Relaxed surfaces of Cu3Mo2O9 (Pnma)

Miller indices refer to the conventional cell with roughly a = 7.7 Å, b = 6.9 Å, c = 14.6 Å. A slab's termination, or an adsorbate's site, needn't be the most stable one. Unless it was free, the lattice is the bulk crystal's, which may come from another functional.

A (001) slab (12 Cu, 8 Mo and 36 O atoms), relaxed in r2SCAN with the first 24 atoms held:
56
Lattice="6.8358 0 0 0 7.7761 0 0 0 29.9024" pbc="T T F"
Cu 1.714 5.426 12.285
O 3.665 5.687 12.306
O 6.593 5.686 12.314
O 5.13 3.254 12.726
O 1.712 3.55 12.864
Mo 5.128 4.961 13.035
O 0.255 0.997 13.101
O 3.163 0.993 13.098
Cu 5.128 1.213 13.264
Mo 1.71 1.949 13.613
O 1.714 6.041 14.588
O 5.124 5.257 14.769
O 5.124 1.369 15.133
O 1.714 2.153 15.315
Mo 1.71 5.838 16.289
Cu 5.128 5.101 16.638
O 0.255 4.885 16.802
O 3.163 4.881 16.805
Mo 5.128 1.073 16.868
O 1.712 7.438 17.039
O 5.13 7.142 17.176
Cu 1.714 1.538 17.617
O 3.665 1.799 17.596
O 6.593 1.798 17.588
O 5.123 5.523 7.329
O 1.705 1.688 7.866
O 1.705 4.331 8.871
Mo 5.124 5.717 8.996
Mo 1.707 2.591 9.291
O 3.605 6.612 9.519
O 6.639 6.614 9.518
Cu 1.706 6.085 9.569
O 5.128 4.119 9.74
O 0.235 2.111 10.247
O 3.183 2.118 10.238
Cu 5.128 2.357 10.406
Cu 3.399 0.004 11.244
Cu 6.833 0.028 11.247
O 1.695 7.062 11.219
O 5.114 0.704 11.386
O 5.114 4.593 18.516
O 1.695 3.174 18.684
Cu 3.399 3.892 18.658
Cu 6.833 3.916 18.655
Cu 5.128 6.246 19.496
O 0.236 6.001 19.655
O 3.183 6.006 19.664
O 5.127 0.232 20.161
Cu 1.706 2.197 20.333
O 3.605 2.725 20.384
O 6.639 2.727 20.384
Mo 1.707 6.48 20.611
Mo 5.123 1.83 20.905
O 1.705 0.443 21.032
O 1.705 5.576 22.036
O 5.123 1.635 22.572

A (103) slab (36 Cu, 24 Mo and 108 O atoms), relaxed in r2SCAN with the first 68 atoms held:
168
Lattice="6.8358 0 0 0 27.5181 0 0 0 27.3482" pbc="T T F"
O 1.714 4.528 11.414
O 0.247 22.739 11.509
O 3.176 22.735 11.516
O 0.255 7.633 11.603
O 3.163 7.631 11.598
O 3.673 14.443 11.621
O 6.58 14.444 11.625
Cu 5.132 22.972 11.629
Cu 1.714 26.622 11.595
O 3.665 26.854 11.715
O 6.593 26.858 11.708
O 5.132 17.548 11.809
Cu 5.128 7.73 11.856
O 1.707 18.308 12.071
Mo 1.71 8.169 12.543
O 5.13 9.745 12.483
Mo 1.71 22.968 12.511
O 0.255 2.374 12.678
O 3.163 2.369 12.679
Cu 5.128 2.644 12.654
Mo 1.71 3.453 12.749
O 1.712 9.923 12.756
O 5.13 24.256 13.115
O 1.697 13.771 13.208
O 1.712 24.579 13.155
Cu 1.714 11.82 13.261
O 5.132 21.229 13.255
O 3.665 12.03 13.417
O 6.593 12.025 13.424
O 1.697 27.427 13.372
O 5.124 6.87 13.523
Mo 5.128 11.028 13.65
Cu 3.408 0.564 13.671
Cu 6.826 0.585 13.677
Cu 3.408 14.326 13.666
Cu 6.826 14.341 13.682
Mo 1.71 17.639 13.699
O 1.707 21.797 13.825
O 0.247 16.637 13.931
O 3.176 16.642 13.924
O 5.115 1.24 13.976
O 1.714 7.438 14.093
O 5.115 14.897 14.14
Cu 5.132 16.847 14.087
O 5.13 4.089 14.193
O 1.712 4.412 14.233
O 5.13 18.745 14.592
Mo 5.128 25.214 14.599
Cu 1.71 26.024 14.694
O 3.673 26.294 14.67
O 6.58 26.299 14.67
Mo 5.128 5.699 14.837
Mo 5.128 20.499 14.806
O 1.712 18.922 14.866
O 5.124 10.359 15.277
O 1.714 11.12 15.539
Cu 1.71 20.938 15.492
O 0.247 1.813 15.633
O 3.176 1.809 15.641
Cu 1.714 5.696 15.719
O 0.255 14.225 15.727
O 3.163 14.223 15.723
O 3.673 21.035 15.745
O 6.58 21.037 15.75
Cu 5.132 2.046 15.754
O 3.665 5.928 15.839
O 6.593 5.932 15.832
O 5.132 24.14 15.934
O 1.719 25.445 7.367
O 0.153 16.082 7.479
O 3.264 16.077 7.479
O 0.161 1.436 7.738
O 3.256 1.436 7.735
Cu 5.127 16.14 7.88
Cu 5.126 1.623 8.02
O 1.717 11.83 8.049
O 5.126 3.576 8.257
Mo 1.709 16.166 8.395
Mo 1.709 1.874 8.571
O 0.187 23.374 8.647
O 3.228 23.368 8.661
Mo 1.71 24.4 8.69
O 1.71 3.624 8.814
O 1.701 7.36 8.874
O 5.123 17.748 8.974
Cu 5.131 23.778 9.011
O 5.13 14.562 9.132
Cu 1.707 5.503 9.191
O 1.712 17.653 9.264
O 1.702 20.836 9.266
O 3.678 5.777 9.36
O 6.57 5.769 9.373
O 5.128 25.634 9.434
Cu 0.044 7.87 9.468
Cu 3.359 7.855 9.464
Mo 1.712 10.975 9.508
Mo 5.122 4.722 9.565
O 0.198 9.939 9.592
O 3.222 9.929 9.596
O 1.707 14.867 9.587
Cu 0.041 21.517 9.593
Cu 3.361 21.503 9.602
O 5.125 0.918 9.864
O 5.12 22.095 9.879
O 5.12 8.273 9.973
O 1.711 1.106 10.115
Cu 5.131 10.199 10.075
O 1.709 25.383 10.15
O 5.13 12.105 10.516
Mo 5.125 18.644 10.482
Cu 1.708 19.401 10.502
O 3.663 19.722 10.5
O 6.586 19.719 10.494
Mo 5.128 13.863 10.712
Mo 5.128 26.898 10.676
O 1.715 12.152 10.805
O 5.122 3.878 11.117
Cu 1.71 14.201 11.332
Cu 5.128 14.466 16.017
O 1.704 24.789 16.231
O 5.133 16.516 16.542
Mo 1.71 14.804 16.636
Mo 1.71 1.77 16.672
O 0.245 8.946 16.848
Cu 5.126 9.266 16.846
O 1.712 16.562 16.832
O 3.168 8.949 16.854
Mo 1.707 10.023 16.867
O 5.129 0.043 17.233
O 5.127 3.284 17.198
Cu 1.713 18.468 17.274
O 1.702 20.394 17.376
O 1.707 0.232 17.484
O 1.702 6.572 17.469
Cu 6.779 7.165 17.746
Cu 3.459 7.15 17.755
O 5.125 13.801 17.762
Mo 5.13 17.693 17.84
O 3.616 18.729 17.758
O 6.639 18.738 17.752
Mo 1.704 23.945 17.783
O 1.71 3.033 17.914
Cu 3.462 20.797 17.88
Cu 6.777 20.812 17.885
O 0.26 22.89 17.988
O 3.152 22.898 17.975
O 5.12 7.832 18.082
O 5.13 11.015 18.084
O 1.712 14.105 18.216
Cu 5.124 23.164 18.157
Cu 1.713 4.89 18.337
O 1.705 10.919 18.374
O 5.119 21.308 18.474
O 5.128 25.043 18.534
Mo 5.128 4.267 18.658
O 3.605 5.294 18.701
O 6.646 5.3 18.687
Mo 5.127 26.793 18.778
Mo 5.127 12.502 18.954
O 1.708 25.091 19.091
O 5.135 16.837 19.298
Cu 1.709 27.044 19.328
Cu 1.709 12.528 19.469
O 3.579 27.231 19.611
O 6.674 27.231 19.613
O 3.571 12.585 19.869
O 6.682 12.59 19.87
O 5.137 3.222 19.981

A (102) slab (24 Cu, 16 Mo and 72 O atoms), relaxed in r2SCAN with the first 47 atoms held:
112
Lattice="6.8358 0 0 0 21.3285 0 0 0 27.778" pbc="T T F"
Cu 5.128 9.53 11.607
Mo 5.128 15.818 11.649
Mo 1.71 5.162 11.656
Cu 3.408 2.15 12.002
Cu 6.826 2.168 12.012
O 5.115 2.753 12.432
Mo 1.71 9.828 12.365
Cu 1.71 16.116 12.407
Mo 5.128 20.485 12.358
O 3.673 0.201 12.636
O 6.58 0.206 12.637
O 5.13 11.387 12.611
Cu 1.71 21.26 12.607
O 3.673 16.162 12.674
O 6.58 16.163 12.679
O 1.712 11.508 12.914
O 5.124 8.365 13.077
O 5.13 5.506 13.196
O 1.712 5.816 13.298
O 5.132 19.172 13.46
O 1.714 8.812 13.745
Cu 1.714 13.272 13.776
O 1.707 19.868 13.863
Mo 5.128 12.42 14.005
O 3.665 13.448 13.97
O 6.593 13.442 13.976
Mo 5.128 6.962 14.139
O 1.697 15.196 14.102
O 0.247 2.996 14.169
O 3.176 2.99 14.175
Cu 5.132 3.2 14.332
Cu 3.408 15.653 14.659
Cu 6.826 15.664 14.677
Cu 1.714 6.788 15.004
Mo 1.71 3.026 15.197
O 3.665 6.993 15.167
O 6.593 6.998 15.16
O 5.115 16.12 15.234
Mo 1.71 18.897 15.331
O 0.247 17.869 15.366
O 3.176 17.875 15.36
O 5.124 11.449 15.472
O 5.132 1.176 15.59
Cu 5.132 18.044 15.559
O 1.714 12.145 15.876
O 5.13 4.172 16.038
O 1.712 4.482 16.14
O 5.125 6.114 7.533
O 1.701 9.791 8.647
O 1.716 14.304 8.671
Mo 5.122 7.053 8.936
O 3.638 8.116 8.947
O 0.158 18.611 8.902
O 3.262 18.608 8.905
O 6.611 8.103 8.959
Cu 1.709 7.992 9.246
Cu 0.031 10.192 9.291
Cu 3.372 10.178 9.282
Cu 5.128 18.605 9.284
O 3.222 12.148 9.847
O 0.198 12.159 9.847
Mo 1.709 18.561 9.829
O 5.12 10.465 9.882
Mo 1.713 13.203 9.953
O 5.131 16.824 10.248
O 5.118 5.958 10.329
Cu 5.131 12.336 10.356
O 1.714 6.448 10.467
O 5.13 19.929 10.692
O 1.707 17.104 10.826
O 1.71 19.894 10.916
O 5.129 14.137 11.101
O 0.272 4.12 11.374
O 3.144 4.111 11.374
Cu 5.127 4.422 11.436
O 0.243 9.452 11.404
O 3.175 9.45 11.399
O 1.717 14.133 11.429
O 1.698 1.567 11.663
O 1.707 1.71 16.326
O 5.129 19.775 16.322
O 0.235 9.783 16.741
O 3.178 9.783 16.749
O 0.212 15.132 16.661
O 3.202 15.127 16.655
O 1.712 19.898 16.745
Cu 5.126 10.099 16.81
Mo 5.129 0.104 16.948
O 1.704 7.382 16.871
Cu 5.126 15.227 16.925
Mo 1.707 10.822 16.975
Cu 3.465 7.861 17.275
Cu 6.774 7.874 17.272
Cu 1.711 0.291 17.603
Mo 5.129 4.87 17.655
Cu 1.71 5.682 17.748
Mo 1.709 15.495 17.657
O 5.12 8.459 17.755
O 3.606 0.347 17.883
O 6.652 0.344 17.885
O 3.612 5.878 17.96
O 6.641 5.886 17.953
O 1.715 17.142 18.042
O 5.128 11.659 18.296
O 1.704 11.409 18.624
O 5.123 14.464 18.623
O 5.135 3.578 18.735
O 1.711 14.602 19.162
Mo 5.125 12.909 19.481
Cu 1.707 12.83 19.986
O 3.579 12.781 20.397
O 6.671 12.785 20.398
